Relaxed surfaces of Sc4Zn (C2/m)

Miller indices refer to the conventional cell with roughly a = 11.5 Å, b = 3.3 Å, c = 11.4 Å, beta = 91.7°. A slab's termination, or an adsorbate's site, needn't be the most stable one. Unless it was free, the lattice is the bulk crystal's, which may come from another functional.

A (001) slab (12 Sc and 3 Zn atoms), relaxed in PBEsol:
15
Lattice="3.3308 0 0 1.6654 5.6273 0 0 0 30.5534" pbc="T T F"
Sc 3.331 1.169 7.571
Sc 3.331 4.228 8.489
Zn 1.665 2.232 9.517
Sc 3.331 0.176 10.522
Sc 3.331 3.238 11.594
Sc 1.665 0.701 13.204
Sc 1.665 3.754 14.261
Zn 3.331 1.741 15.277
Sc 3.331 5.356 16.292
Sc 1.665 2.781 17.349
Sc 3.331 0.245 18.96
Sc 3.331 3.307 20.031
Zn 1.665 1.25 21.037
Sc 1.665 4.881 22.065
Sc 3.331 2.313 22.983

A (001) slab (12 Sc and 3 Zn atoms), relaxed in PBEsol:
15
Lattice="3.3308 0 0 1.6654 5.7644 0 0 0 29.9918" pbc="T T F"
Sc 3.331 2.567 7.377
Sc 3.331 5.717 8.279
Zn 1.665 3.658 9.298
Sc 3.331 1.588 10.333
Sc 3.331 4.733 11.331
Sc 1.665 2.414 12.971
Sc 1.665 5.547 13.95
Zn 3.331 3.51 14.996
Sc 1.665 1.474 16.042
Sc 1.665 4.607 17.021
Sc 3.331 2.287 18.661
Sc 3.331 5.433 19.659
Zn 1.665 3.363 20.694
Sc 3.331 1.304 21.713
Sc 3.331 4.454 22.614

A (201) slab (24 Sc and 6 Zn atoms), relaxed in PBEsol:
30
Lattice="3.3308 0 0 1.6654 13.0211 0 0 0 27.645" pbc="T T F"
Sc 1.665 8.992 7.482
Sc 3.331 0.414 7.573
Sc 3.331 6.196 7.685
Zn 3.331 11.197 7.84
Sc 1.665 3.265 7.905
Sc 1.665 11.219 10.024
Sc 1.665 0.948 10.082
Zn 3.331 3.223 10.142
Sc 1.665 5.488 10.123
Sc 3.331 8.296 10.129
Sc 1.665 3.232 12.437
Zn 1.665 8.266 12.479
Sc 3.331 6.02 12.606
Sc 3.331 10.494 12.589
Sc 3.331 0.256 12.768
Sc 3.331 8.25 14.877
Sc 3.331 2.486 15.039
Sc 1.665 11.033 15.056
Zn 1.665 0.24 15.166
Sc 1.665 5.274 15.208
Sc 3.331 0.21 17.516
Sc 1.665 3.018 17.522
Zn 3.331 5.282 17.503
Sc 1.665 7.558 17.563
Sc 3.331 10.308 17.621
Sc 1.665 5.241 19.74
Zn 1.665 10.33 19.805
Sc 3.331 2.309 19.96
Sc 3.331 8.091 20.072
Sc 3.331 12.535 20.163
